Relaxed point defects in GeNaLa3S3 (I4132)

Each is one defect in a periodic cell, named by the atoms that it adds and removes. Nearby atoms may have rearranged, and its site needn't be the most stable one. Unless it was free, the lattice is the bulk crystal's, which may come from another functional.

One interstitial Na atom (Ge8La24Na9S24, charge +1), loosely relaxed in r2SCAN:
65
Lattice="0 0 -12.0401 0 12.0401 0 12.0401 0 0" pbc="T T T"
La 10.517 1.448 -10.58
S 7.515 1.532 -10.565
S 4.522 4.454 -10.566
La 10.549 7.515 -10.604
La 1.547 10.471 -10.591
S 10.599 10.498 -10.555
Ge 1.506 1.477 -10.537
La 4.522 1.478 -10.534
La 1.545 4.52 -10.546
La 7.497 4.523 -10.521
Ge 10.537 4.497 -10.536
S 1.483 7.496 -10.509
Na 4.52 7.497 -10.526
S 7.566 7.489 -10.513
S 4.506 10.542 -10.519
Na 7.529 10.515 -10.541
Na 7.171 1.75 -7.834
S 10.668 1.509 -7.668
S 1.475 4.488 -7.566
La 10.596 10.427 -7.642
La 1.54 1.507 -7.515
S 4.467 1.456 -7.534
Na 4.495 4.522 -7.529
S 7.561 4.548 -7.525
La 10.55 4.46 -7.507
La 1.57 7.45 -7.534
S 4.539 7.544 -7.485
La 7.508 7.519 -7.543
Ge 10.557 7.48 -7.547
Ge 1.545 10.501 -7.539
La 4.575 10.509 -7.545
S 7.586 10.572 -7.424
Na 9.051 0.535 -6.001
S 1.485 7.545 -4.553
S 10.479 10.55 -4.621
S 1.553 1.46 -4.51
La 4.478 1.513 -4.532
Na 1.533 4.528 -4.517
S 4.555 4.491 -4.48
La 7.516 4.462 -4.534
S 10.508 4.538 -4.517
La 4.454 7.454 -4.509
Ge 7.51 7.479 -4.504
La 10.554 7.51 -4.501
La 1.446 10.512 -4.5
Ge 4.477 10.505 -4.502
S 7.391 1.509 -4.377
La 7.461 10.423 -4.41
Na 10.906 1.773 -4.192
La 7.55 1.448 -1.462
La 1.504 1.483 -1.507
Ge 4.521 1.478 -1.509
S 10.55 1.537 -1.473
S 1.501 4.463 -1.482
La 4.478 4.522 -1.5
Ge 7.525 4.493 -1.504
La 10.566 4.526 -1.519
Na 1.503 7.498 -1.518
S 4.537 7.496 -1.533
S 10.49 7.49 -1.532
La 4.48 10.47 -1.453
S 7.469 10.5 -1.496
Na 10.535 10.513 -1.506
S 1.52 10.55 -1.525
La 7.509 7.516 -1.445

One interstitial La atom (Ge8La25Na8S24, charge +3), relaxed in r2SCAN:
65
Lattice="0 0 -12.0401 0 12.0401 0 12.0401 0 0" pbc="T T T"
Na 7.042 9.964 -11.014
La 10.782 1.68 -10.769
S 7.476 1.706 -10.747
S 4.56 4.493 -10.578
La 1.612 4.606 -10.566
Ge 10.594 4.59 -10.555
La 10.593 7.595 -10.551
La 1.571 10.506 -10.559
Ge 1.584 1.523 -10.549
La 4.564 1.553 -10.539
La 7.536 4.597 -10.531
Na 4.486 7.463 -10.526
S 7.614 7.46 -10.526
S 1.505 7.554 -10.491
S 4.492 10.597 -10.512
S 10.511 10.629 -10.401
La 8.559 12.02 -9.051
S 10.476 1.404 -7.665
S 4.494 1.438 -7.552
S 1.505 4.487 -7.576
La 1.562 1.536 -7.503
La 10.592 4.45 -7.51
Na 4.488 4.581 -7.543
S 7.617 4.583 -7.533
La 1.61 7.437 -7.498
La 7.538 7.45 -7.525
S 4.557 7.545 -7.487
Ge 10.59 7.453 -7.511
Ge 1.585 10.512 -7.508
La 4.57 10.49 -7.525
S 7.478 10.339 -7.308
La 10.781 10.369 -7.28
Na 7.065 2.057 -7.064
S 1.558 1.454 -4.555
La 4.511 1.536 -4.53
S 7.522 1.508 -4.485
Na 10.601 1.523 -4.478
Na 1.573 4.516 -4.528
S 4.62 4.5 -4.504
La 7.586 4.511 -4.515
S 10.558 4.52 -4.546
S 1.567 7.539 -4.542
La 4.533 7.471 -4.496
Ge 7.592 7.522 -4.511
Ge 4.554 10.534 -4.511
La 10.645 7.469 -4.436
La 1.546 10.499 -4.415
La 7.609 10.546 -4.427
S 10.604 10.469 -4.444
La 1.543 1.541 -1.603
La 7.61 1.495 -1.597
S 10.6 1.568 -1.567
La 10.644 4.569 -1.584
Ge 4.557 1.512 -1.518
S 1.566 4.502 -1.482
Ge 7.59 4.518 -1.507
La 4.53 4.574 -1.531
Na 1.568 7.527 -1.493
S 4.61 7.544 -1.52
La 7.579 7.527 -1.507
S 10.546 7.517 -1.475
La 4.512 10.508 -1.5
S 7.514 10.536 -1.54
Na 10.606 10.52 -1.538
S 1.554 10.592 -1.467

S in place of one Ge atom (Ge7La24Na8S25, charge +2), relaxed in r2SCAN:
64
Lattice="0 0 -12.0401 0 12.0401 0 12.0401 0 0" pbc="T T T"
S 7.524 1.528 -10.561
S 4.488 4.432 -10.562
La 10.517 7.568 -10.574
La 1.51 10.466 -10.554
S 1.503 1.508 -10.54
La 4.583 1.504 -10.526
La 10.465 1.492 -10.537
La 7.481 4.531 -10.507
Ge 10.572 4.481 -10.541
La 1.519 4.586 -10.549
S 1.482 7.527 -10.519
Na 4.516 7.522 -10.536
S 7.568 7.482 -10.539
Na 7.534 10.533 -10.542
S 4.442 10.612 -10.539
S 10.624 10.564 -10.519
S 4.426 1.484 -7.559
S 10.609 1.507 -7.607
S 1.482 4.487 -7.623
La 7.491 7.529 -7.559
La 4.557 10.531 -7.557
Ge 1.502 10.571 -7.567
La 1.499 1.519 -7.457
Na 7.518 1.51 -7.527
Na 4.519 4.533 -7.511
La 10.529 4.49 -7.484
S 7.572 4.553 -7.536
La 1.54 7.48 -7.512
Ge 10.552 7.527 -7.547
S 4.51 7.57 -7.496
S 7.523 10.515 -7.51
La 10.488 10.566 -7.524
La 4.528 1.538 -4.564
La 7.528 4.49 -4.556
S 1.503 7.57 -4.562
S 10.54 10.502 -4.565
S 1.524 1.484 -4.518
S 7.477 1.507 -4.475
Na 10.53 1.503 -4.505
Na 1.507 4.519 -4.508
S 4.551 4.51 -4.475
S 10.513 4.539 -4.52
La 4.486 7.49 -4.522
Ge 7.524 7.527 -4.518
La 10.561 7.526 -4.484
La 1.471 10.52 -4.475
Ge 4.498 10.552 -4.518
La 7.56 10.566 -4.525
La 1.492 1.511 -1.576
La 10.56 4.519 -1.555
Ge 4.48 1.506 -1.475
La 7.57 1.47 -1.523
Ge 7.522 4.499 -1.496
La 4.484 4.562 -1.514
Na 1.502 7.538 -1.514
S 4.538 7.527 -1.534
S 10.498 7.482 -1.505
La 7.523 7.558 -1.482
La 4.519 10.491 -1.481
S 7.481 10.54 -1.546
Na 10.509 10.513 -1.526
S 1.53 10.624 -1.481
S 10.563 1.527 -1.427
S 1.503 4.444 -1.442

S in place of one Na atom (Ge8La24Na7S25, charge -1), loosely relaxed in r2SCAN:
64
Lattice="0 0 -12.0401 0 12.0401 0 12.0401 0 0" pbc="T T T"
La 10.499 1.493 -10.551
S 7.517 1.554 -10.559
S 4.513 4.509 -10.575
La 1.524 4.584 -10.565
La 10.509 7.648 -10.647
La 1.476 10.542 -10.569
Na 7.554 10.564 -10.568
Ge 1.506 1.545 -10.531
La 4.537 1.529 -10.504
La 7.501 4.53 -10.507
Ge 10.52 4.561 -10.546
S 7.531 7.499 -10.531
S 1.476 7.566 -10.484
Na 4.497 7.557 -10.507
S 4.481 10.6 -10.526
S 10.591 10.613 -10.368
S 10.572 1.564 -7.563
S 1.469 4.56 -7.579
La 7.502 7.576 -7.558
La 4.535 10.569 -7.554
S 4.479 1.515 -7.527
Na 7.534 1.534 -7.525
La 1.496 1.575 -7.495
Na 4.509 4.549 -7.533
La 10.531 4.546 -7.506
S 7.553 4.592 -7.534
La 1.514 7.543 -7.524
S 4.512 7.587 -7.498
Ge 10.537 7.564 -7.535
S 7.507 10.542 -7.482
Ge 1.518 10.583 -7.519
La 10.486 10.61 -7.521
S 10.538 10.589 -4.675
La 4.51 1.562 -4.554
La 7.535 4.514 -4.556
S 1.507 7.598 -4.561
S 1.535 1.508 -4.512
S 7.482 1.524 -4.487
Na 10.533 1.503 -4.531
S 4.546 4.544 -4.488
Na 1.483 4.556 -4.506
S 10.489 4.591 -4.531
La 4.47 7.527 -4.541
Ge 7.498 7.528 -4.528
La 1.442 10.566 -4.472
Ge 4.512 10.57 -4.523
La 7.575 10.588 -4.486
La 10.535 7.638 -4.424
La 10.562 4.364 -1.566
La 1.46 1.488 -1.529
Ge 4.524 1.543 -1.509
La 7.571 1.468 -1.498
S 10.541 1.543 -1.471
S 1.522 4.488 -1.486
La 4.479 4.546 -1.509
Ge 7.54 4.536 -1.513
S 11.119 7.172 -1.502
S 4.536 7.545 -1.541
Na 1.752 7.612 -1.5
La 7.443 7.576 -1.474
S 9.94 8.902 -1.508
La 4.497 10.522 -1.469
S 1.627 10.61 -1.5
S 7.356 10.603 -1.538

S in place of one Na atom (Ge8La24Na7S25, charge -3), relaxed in r2SCAN:
64
Lattice="0 0 -12.0401 0 12.0401 0 12.0401 0 0" pbc="T T T"
La 10.504 7.735 -10.708
S 7.549 1.489 -10.592
La 10.548 1.476 -10.574
Ge 1.57 1.557 -10.555
S 4.519 4.47 -10.585
Ge 10.559 4.537 -10.56
La 1.527 4.576 -10.593
Na 4.54 7.499 -10.556
La 1.583 10.54 -10.569
S 4.559 10.585 -10.556
La 4.569 1.518 -10.547
La 7.524 4.483 -10.532
S 1.523 7.56 -10.522
Na 7.464 10.578 -10.453
S 7.389 7.28 -10.423
S 10.943 10.751 -10.131
S 1.507 4.539 -7.591
Na 4.539 4.542 -7.557
La 7.522 7.521 -7.575
Ge 10.558 7.534 -7.56
La 4.551 10.535 -7.579
S 7.537 10.52 -7.582
S 4.495 1.501 -7.548
Na 7.554 1.537 -7.55
S 10.597 1.548 -7.541
La 1.514 1.551 -7.528
S 7.579 4.519 -7.536
La 10.556 4.514 -7.546
La 1.543 7.525 -7.546
S 4.516 7.555 -7.503
Ge 1.572 10.554 -7.488
La 10.544 10.599 -7.451
S 7.489 1.541 -4.568
La 4.522 1.554 -4.566
S 10.521 4.514 -4.576
Ge 7.535 7.537 -4.55
S 1.54 7.554 -4.581
S 10.542 10.508 -4.574
Ge 4.472 10.555 -4.591
La 7.557 10.59 -4.609
S 1.552 1.501 -4.542
Na 10.554 1.506 -4.51
Na 1.52 4.544 -4.526
S 4.566 4.534 -4.51
La 7.557 4.525 -4.546
La 4.516 7.526 -4.527
La 10.578 7.546 -4.493
La 1.453 10.537 -4.473
S 7.127 10.74 -1.921
S 10.723 7.194 -1.693
La 7.582 1.463 -1.555
La 10.592 4.458 -1.578
S 4.551 7.551 -1.559
La 1.476 1.497 -1.548
Ge 4.509 1.559 -1.536
S 10.565 1.558 -1.495
S 1.56 4.472 -1.51
Ge 7.545 4.514 -1.529
La 4.532 4.576 -1.518
Na 1.493 7.544 -1.542
La 4.453 10.527 -1.527
S 1.578 10.604 -1.515
La 7.652 7.733 -1.423
S 9.179 9.539 -0.155

S in place of one La atom (Ge8La23Na8S25, charge +1), loosely relaxed in r2SCAN:
64
Lattice="0 0 -12.0401 0 12.0401 0 12.0401 0 0" pbc="T T T"
Ge 1.535 1.414 -10.611
S 7.527 1.557 -10.595
La 10.545 7.576 -10.566
La 1.512 10.451 -10.619
S 4.536 4.475 -10.521
La 7.505 4.548 -10.467
Ge 10.589 4.5 -10.501
La 1.574 4.607 -10.457
S 1.485 7.505 -10.542
Na 4.55 7.548 -10.507
S 7.594 7.501 -10.524
Na 7.531 10.528 -10.548
S 4.477 10.589 -10.515
S 10.585 10.556 -10.48
La 4.628 1.523 -10.376
La 10.422 1.469 -10.434
S 1.512 0.547 -8.471
S 10.244 1.54 -7.567
S 1.524 4.645 -7.599
Ge 1.475 10.451 -7.604
La 4.633 10.647 -7.562
S 4.808 1.476 -7.502
Na 7.524 1.577 -7.458
Na 4.486 4.473 -7.501
S 7.656 4.637 -7.503
La 1.589 7.443 -7.513
La 7.516 7.536 -7.543
Ge 10.601 7.64 -7.514
S 4.552 7.657 -7.485
S 7.525 10.488 -7.481
La 10.418 10.706 -7.51
La 10.661 4.409 -7.436
Na 10.569 1.534 -4.555
La 4.396 1.601 -4.625
Na 1.507 4.438 -4.593
S 1.513 7.636 -4.571
S 10.516 10.552 -4.554
La 7.531 4.491 -4.543
S 4.546 4.555 -4.451
S 10.517 4.586 -4.487
La 4.483 7.524 -4.521
Ge 7.539 7.556 -4.505
La 10.589 7.561 -4.461
Ge 4.46 10.586 -4.538
La 7.543 10.609 -4.489
S 1.488 1.442 -4.378
S 7.406 1.53 -4.406
La 1.441 10.619 -4.418
La 1.435 1.514 -1.577
La 7.543 1.496 -1.508
Ge 7.517 4.535 -1.476
La 10.573 4.51 -1.521
La 4.466 4.574 -1.468
Na 1.509 7.511 -1.523
S 4.553 7.545 -1.533
S 10.501 7.504 -1.491
La 7.528 7.569 -1.464
S 1.524 10.53 -1.522
La 4.51 10.51 -1.46
S 7.457 10.552 -1.536
Na 10.505 10.564 -1.482
Ge 4.464 1.524 -1.405
S 10.508 1.549 -1.379
S 1.502 4.467 -1.403

S in place of one La atom (Ge8La23Na8S25, charge -1), loosely relaxed in r2SCAN:
64
Lattice="0 0 -12.0401 0 12.0401 0 12.0401 0 0" pbc="T T T"
Ge 1.6 1.425 -10.58
S 7.575 1.522 -10.594
La 1.497 10.455 -10.612
S 10.53 10.489 -10.567
S 4.543 4.468 -10.53
La 7.529 4.494 -10.462
Ge 10.574 4.5 -10.495
S 1.494 7.489 -10.55
Na 4.548 7.514 -10.505
S 7.577 7.475 -10.527
La 10.549 7.549 -10.541
Na 7.568 10.508 -10.548
S 4.487 10.558 -10.521
La 4.661 1.495 -10.442
La 1.565 4.568 -10.421
La 10.547 1.45 -10.333
S 0.883 0.44 -8.562
S 1.494 4.688 -7.571
Ge 1.576 10.467 -7.589
La 4.678 10.59 -7.552
La 10.562 10.734 -7.565
S 4.673 1.415 -7.533
Na 7.403 1.564 -7.465
S 10.048 1.605 -7.467
Na 4.472 4.462 -7.511
S 7.545 4.623 -7.502
La 1.546 7.52 -7.524
La 7.537 7.535 -7.536
S 4.538 7.608 -7.477
Ge 10.544 7.573 -7.51
S 7.576 10.48 -7.493
La 10.616 4.437 -7.436
Na 10.573 1.535 -4.567
La 4.413 1.563 -4.611
Na 1.506 4.425 -4.6
S 1.519 7.637 -4.561
S 10.553 10.537 -4.565
S 4.55 4.528 -4.451
La 7.537 4.479 -4.541
S 10.52 4.571 -4.471
La 4.5 7.51 -4.52
Ge 7.538 7.543 -4.492
La 10.587 7.551 -4.476
Ge 4.512 10.554 -4.514
La 7.578 10.591 -4.521
S 7.415 1.517 -4.411
La 1.479 10.63 -4.438
S 1.498 1.445 -4.331
La 1.47 1.498 -1.499
Ge 4.516 1.498 -1.456
La 7.581 1.486 -1.493
La 4.49 4.533 -1.467
Ge 7.542 4.527 -1.477
La 10.596 4.484 -1.495
Na 1.517 7.509 -1.51
S 4.56 7.521 -1.527
S 10.509 7.475 -1.494
La 7.538 7.552 -1.473
S 1.555 10.515 -1.528
La 4.539 10.507 -1.467
S 7.494 10.54 -1.549
Na 10.526 10.558 -1.48
S 10.53 1.533 -1.382
S 1.525 4.46 -1.386

Ge in place of one S atom (Ge9La24Na8S23, charge -2), relaxed in r2SCAN:
64
Lattice="0 0 -12.0401 0 12.0401 0 12.0401 0 0" pbc="T T T"
S 7.527 1.525 -10.559
La 10.523 1.489 -10.558
Na 4.528 7.51 -10.555
La 10.557 7.54 -10.583
La 1.511 10.53 -10.577
Ge 1.507 1.464 -10.496
La 4.532 1.522 -10.526
S 4.547 4.481 -10.519
La 7.51 4.513 -10.519
Ge 10.514 4.532 -10.505
La 1.56 4.578 -10.55
S 7.559 7.506 -10.541
S 1.479 7.569 -10.455
Na 7.53 10.542 -10.546
S 10.563 10.535 -10.501
S 4.498 10.561 -10.538
S 10.561 1.505 -7.556
La 7.506 7.525 -7.565
La 4.543 10.544 -7.562
La 1.508 1.542 -7.522
S 4.495 1.467 -7.53
Na 7.528 1.514 -7.535
S 1.473 4.511 -7.494
Na 4.519 4.516 -7.529
La 10.541 4.486 -7.521
S 7.553 4.556 -7.516
La 1.544 7.493 -7.529
Ge 10.535 7.54 -7.529
S 4.527 7.563 -7.496
Ge 1.508 10.517 -7.512
S 7.529 10.508 -7.501
La 10.515 10.569 -7.537
S 1.532 1.426 -4.561
S 10.476 4.561 -4.556
S 1.508 7.578 -4.569
S 10.531 10.505 -4.558
La 4.5 1.548 -4.535
S 7.492 1.509 -4.5
Na 10.559 1.522 -4.5
Na 1.484 4.485 -4.489
S 4.598 4.523 -4.533
La 7.527 4.491 -4.549
La 4.482 7.497 -4.51
Ge 7.528 7.535 -4.527
La 10.575 7.518 -4.494
La 1.474 10.537 -4.487
Ge 4.521 10.533 -4.534
La 7.552 10.574 -4.519
La 1.458 1.514 -1.569
La 10.588 4.519 -1.568
S 4.584 7.561 -1.551
Ge 4.544 1.471 -1.528
La 7.547 1.485 -1.506
S 10.51 1.485 -1.475
Ge 7.527 4.498 -1.492
La 4.469 4.574 -1.511
Na 1.529 7.496 -1.48
S 10.461 7.539 -1.52
La 7.532 7.554 -1.484
S 1.543 10.498 -1.505
La 4.515 10.527 -1.478
S 7.503 10.522 -1.549
Na 10.534 10.539 -1.51
Ge 1.509 4.432 -1.429

Ge in place of one S atom (Ge9La24Na8S23, charge -1, atomic moments summing to 0.5 μB), relaxed in r2SCAN:
64
Lattice="0 0 -12.0401 0 12.0401 0 12.0401 0 0" pbc="T T T"
S 7.529 1.533 -10.567
La 10.561 7.554 -10.579
La 1.514 10.518 -10.563
Ge 1.509 1.463 -10.498
La 4.536 1.513 -10.515
La 10.522 1.48 -10.547
S 4.554 4.481 -10.54
La 7.509 4.515 -10.497
Ge 10.538 4.524 -10.538
La 1.581 4.566 -10.501
Na 4.524 7.525 -10.542
S 7.567 7.498 -10.541
S 1.483 7.554 -10.455
Na 7.532 10.543 -10.542
S 10.568 10.535 -10.504
S 4.5 10.567 -10.542
S 10.558 1.508 -7.56
La 7.504 7.536 -7.565
La 4.544 10.54 -7.566
La 1.502 1.528 -7.513
S 4.489 1.47 -7.529
Na 7.526 1.51 -7.536
S 1.476 4.51 -7.501
Na 4.529 4.516 -7.526
La 10.55 4.487 -7.506
S 7.562 4.557 -7.527
La 1.545 7.5 -7.52
Ge 10.535 7.532 -7.532
S 4.527 7.561 -7.492
Ge 1.509 10.519 -7.513
S 7.529 10.51 -7.503
La 10.514 10.572 -7.534
La 7.528 4.49 -4.566
S 1.509 7.577 -4.569
S 10.531 10.501 -4.556
S 1.533 1.424 -4.549
La 4.497 1.548 -4.547
S 7.488 1.508 -4.492
Na 10.55 1.51 -4.517
Na 1.48 4.488 -4.52
S 4.591 4.521 -4.514
S 10.467 4.552 -4.55
La 4.484 7.497 -4.515
Ge 7.529 7.53 -4.522
La 10.575 7.523 -4.49
La 1.472 10.528 -4.494
Ge 4.521 10.54 -4.527
La 7.552 10.572 -4.531
La 1.437 1.467 -1.559
La 10.582 4.524 -1.573
S 7.495 10.535 -1.55
Ge 4.518 1.504 -1.517
La 7.548 1.465 -1.508
S 10.503 1.505 -1.475
Ge 1.509 4.462 -1.46
Ge 7.529 4.507 -1.5
La 4.476 4.58 -1.517
Na 1.534 7.523 -1.483
S 10.467 7.52 -1.514
S 4.592 7.556 -1.542
La 7.53 7.574 -1.484
S 1.541 10.505 -1.505
La 4.508 10.512 -1.48
Na 10.528 10.534 -1.512

Ge in place of one Na atom (Ge9La24Na7S24, charge +1), loosely relaxed in r2SCAN:
64
Lattice="0 0 -12.0401 0 12.0401 0 12.0401 0 0" pbc="T T T"
S 7.518 1.535 -10.581
S 4.496 4.479 -10.578
La 1.483 10.504 -10.57
Ge 1.489 1.503 -10.533
La 4.541 1.506 -10.508
La 10.49 1.47 -10.549
La 7.467 4.513 -10.509
La 1.517 4.552 -10.546
Ge 10.512 4.553 -10.542
S 1.443 7.53 -10.497
Na 4.497 7.525 -10.529
S 7.544 7.5 -10.539
La 10.515 7.573 -10.538
Na 7.543 10.542 -10.48
S 4.481 10.565 -10.54
S 10.546 10.541 -10.398
S 1.447 4.514 -7.57
La 7.466 7.526 -7.558
La 4.52 10.525 -7.57
La 1.485 1.533 -7.485
S 4.459 1.456 -7.53
Na 7.508 1.514 -7.533
S 10.548 1.492 -7.548
Na 4.492 4.502 -7.536
La 10.519 4.461 -7.505
S 7.549 4.559 -7.535
La 1.523 7.489 -7.517
Ge 10.517 7.538 -7.514
S 4.496 7.554 -7.487
Ge 1.479 10.53 -7.494
S 7.508 10.51 -7.502
La 10.48 10.557 -7.514
La 4.505 1.538 -4.555
La 7.506 4.479 -4.564
La 7.504 10.557 -4.579
S 1.526 1.454 -4.506
S 7.487 1.498 -4.483
Na 10.523 1.544 -4.488
Na 1.497 4.507 -4.517
S 4.543 4.511 -4.478
S 10.493 4.545 -4.512
La 4.471 7.481 -4.523
Ge 7.517 7.524 -4.51
La 10.548 7.468 -4.531
S 1.489 7.551 -4.532
La 1.489 10.524 -4.468
Ge 4.516 10.531 -4.493
S 10.495 10.467 -4.291
Ge 10.269 10.286 -1.75
S 7.737 10.51 -1.581
La 1.454 1.501 -1.532
Ge 4.535 1.491 -1.514
La 7.558 1.504 -1.509
S 10.525 1.629 -1.484
S 1.487 4.498 -1.483
La 4.457 4.534 -1.506
Ge 7.537 4.531 -1.514
La 10.558 4.5 -1.536
S 4.532 7.522 -1.535
La 7.449 7.517 -1.48
Na 1.536 7.557 -1.492
S 10.452 7.754 -1.535
La 4.499 10.495 -1.468
S 1.625 10.565 -1.503

Ge in place of one Na atom (Ge9La24Na7S24, charge -1), relaxed in r2SCAN:
64
Lattice="0 0 -12.0401 0 12.0401 0 12.0401 0 0" pbc="T T T"
La 10.508 1.479 -10.555
S 7.532 1.553 -10.562
S 4.511 4.488 -10.556
S 7.548 7.51 -10.561
La 1.477 10.519 -10.564
Ge 1.513 1.522 -10.515
La 4.554 1.507 -10.503
La 7.496 4.536 -10.515
Ge 10.524 4.539 -10.523
La 1.527 4.564 -10.539
S 1.461 7.542 -10.479
Na 4.503 7.544 -10.531
La 10.519 7.593 -10.548
S 4.482 10.578 -10.51
Na 7.546 10.558 -10.464
S 10.571 10.565 -10.386
S 10.564 1.528 -7.551
S 1.467 4.525 -7.556
La 7.473 7.533 -7.565
La 1.486 1.541 -7.475
S 4.47 1.478 -7.519
Na 7.529 1.522 -7.516
Na 4.512 4.528 -7.516
S 7.554 4.547 -7.541
La 10.528 4.502 -7.496
La 1.517 7.509 -7.494
Ge 10.519 7.536 -7.51
S 4.49 7.563 -7.497
Ge 1.499 10.539 -7.499
La 4.524 10.535 -7.537
S 7.504 10.509 -7.485
La 10.484 10.587 -7.519
La 7.519 4.474 -4.554
Ge 7.446 7.459 -4.578
S 10.565 10.586 -4.594
S 1.542 1.476 -4.495
La 4.525 1.531 -4.534
S 7.494 1.477 -4.481
Na 10.537 1.544 -4.49
Na 1.497 4.522 -4.496
S 4.533 4.504 -4.47
S 10.49 4.561 -4.519
La 4.458 7.488 -4.514
La 10.481 7.549 -4.469
S 1.459 7.562 -4.521
Ge 4.515 10.533 -4.501
La 7.549 10.5 -4.502
La 1.48 10.532 -4.444
Ge 9.894 9.919 -2.121
La 1.469 1.494 -1.516
Ge 4.532 1.512 -1.506
La 7.585 1.495 -1.504
S 10.554 1.643 -1.463
S 1.517 4.494 -1.465
La 4.49 4.541 -1.495
Ge 7.525 4.526 -1.512
La 10.575 4.512 -1.542
S 10.57 7.425 -1.45
Na 1.523 7.545 -1.486
S 4.558 7.517 -1.538
La 7.54 7.564 -1.539
La 4.505 10.498 -1.451
S 1.641 10.583 -1.479
S 7.439 10.584 -1.471

Ge in place of one Na atom (Ge9La24Na7S24, charge -3), loosely relaxed in r2SCAN:
64
Lattice="0 0 -12.0401 0 12.0401 0 12.0401 0 0" pbc="T T T"
S 7.545 1.521 -10.553
La 10.53 1.485 -10.572
La 1.527 4.567 -10.563
La 10.517 7.628 -10.63
La 1.476 10.526 -10.566
Ge 1.525 1.529 -10.515
La 4.558 1.494 -10.518
S 4.518 4.485 -10.546
La 7.508 4.519 -10.519
Ge 10.528 4.539 -10.527
S 1.484 7.545 -10.49
S 7.541 7.489 -10.54
Na 4.526 7.553 -10.549
Na 7.531 10.52 -10.49
S 4.472 10.576 -10.502
S 10.591 10.576 -10.374
S 10.572 1.539 -7.561
S 1.495 4.533 -7.566
La 1.502 1.542 -7.491
S 4.493 1.489 -7.52
Na 7.542 1.508 -7.516
Na 4.537 4.534 -7.509
S 7.57 4.549 -7.534
La 10.547 4.525 -7.503
La 1.517 7.522 -7.509
Ge 10.528 7.535 -7.544
S 4.503 7.564 -7.512
La 7.502 7.554 -7.541
La 4.548 10.537 -7.518
S 7.523 10.523 -7.492
Ge 1.525 10.555 -7.529
La 10.49 10.591 -7.503
S 10.65 10.547 -4.674
S 1.497 7.549 -4.553
Ge 7.48 7.474 -4.556
S 1.55 1.494 -4.519
La 4.54 1.517 -4.524
S 7.513 1.496 -4.485
Na 10.554 1.475 -4.463
Na 1.501 4.538 -4.493
S 4.544 4.5 -4.473
La 7.54 4.493 -4.538
S 10.504 4.565 -4.534
La 4.494 7.5 -4.508
La 1.481 10.531 -4.473
Ge 4.505 10.529 -4.509
La 10.521 7.614 -4.419
La 7.592 10.531 -4.434
Ge 9.428 10.106 -1.879
La 10.567 4.497 -1.556
La 7.598 1.427 -1.512
La 1.476 1.494 -1.532
Ge 4.515 1.511 -1.508
S 10.606 1.636 -1.464
S 1.542 4.487 -1.473
La 4.519 4.536 -1.49
Ge 7.533 4.489 -1.503
S 10.698 7.306 -1.51
Na 1.512 7.522 -1.511
S 4.506 7.505 -1.544
La 7.563 7.591 -1.504
La 4.407 10.483 -1.463
S 1.53 10.586 -1.477
S 7.161 10.548 -1.403

Ge in place of one Na atom (Ge9La24Na7S24, charge -2, atomic moments summing to 0.4 μB), loosely relaxed in r2SCAN:
64
Lattice="0 0 -12.0401 0 12.0401 0 12.0401 0 0" pbc="T T T"
S 7.541 1.54 -10.56
La 10.52 1.475 -10.557
S 7.545 7.496 -10.559
La 1.474 10.511 -10.553
Ge 1.518 1.517 -10.517
La 4.556 1.501 -10.505
S 4.515 4.486 -10.547
La 7.502 4.525 -10.509
Ge 10.529 4.531 -10.518
La 1.531 4.551 -10.543
S 1.474 7.531 -10.472
Na 4.515 7.546 -10.533
La 10.522 7.595 -10.547
Na 7.533 10.538 -10.482
S 4.483 10.574 -10.514
S 10.569 10.557 -10.404
S 1.475 4.527 -7.552
La 7.48 7.535 -7.558
La 1.494 1.533 -7.486
S 4.481 1.478 -7.515
Na 7.533 1.513 -7.52
S 10.565 1.527 -7.549
Na 4.518 4.525 -7.51
S 7.552 4.541 -7.534
La 10.526 4.507 -7.492
La 1.509 7.517 -7.484
Ge 10.519 7.531 -7.503
S 4.486 7.557 -7.505
Ge 1.503 10.545 -7.504
La 4.528 10.531 -7.533
S 7.51 10.514 -7.507
La 10.488 10.585 -7.521
Ge 7.456 7.462 -4.576
S 10.583 10.581 -4.627
S 1.535 1.481 -4.504
La 4.525 1.527 -4.526
S 7.497 1.484 -4.49
Na 10.537 1.532 -4.48
Na 1.497 4.528 -4.491
S 4.536 4.504 -4.469
La 7.532 4.482 -4.546
S 10.503 4.571 -4.521
La 4.475 7.496 -4.511
S 1.473 7.554 -4.516
La 1.48 10.528 -4.45
Ge 4.502 10.535 -4.507
La 7.546 10.509 -4.505
La 10.492 7.584 -4.439
Ge 9.762 10.074 -2.177
La 1.474 1.494 -1.519
Ge 4.533 1.502 -1.503
La 7.597 1.474 -1.514
S 10.566 1.646 -1.461
S 1.525 4.496 -1.467
La 4.499 4.535 -1.487
Ge 7.525 4.518 -1.504
La 10.576 4.516 -1.547
Na 1.508 7.549 -1.482
S 4.549 7.508 -1.54
La 7.559 7.586 -1.539
La 4.49 10.488 -1.469
S 1.608 10.582 -1.463
S 10.592 7.402 -1.429
S 7.374 10.562 -1.433
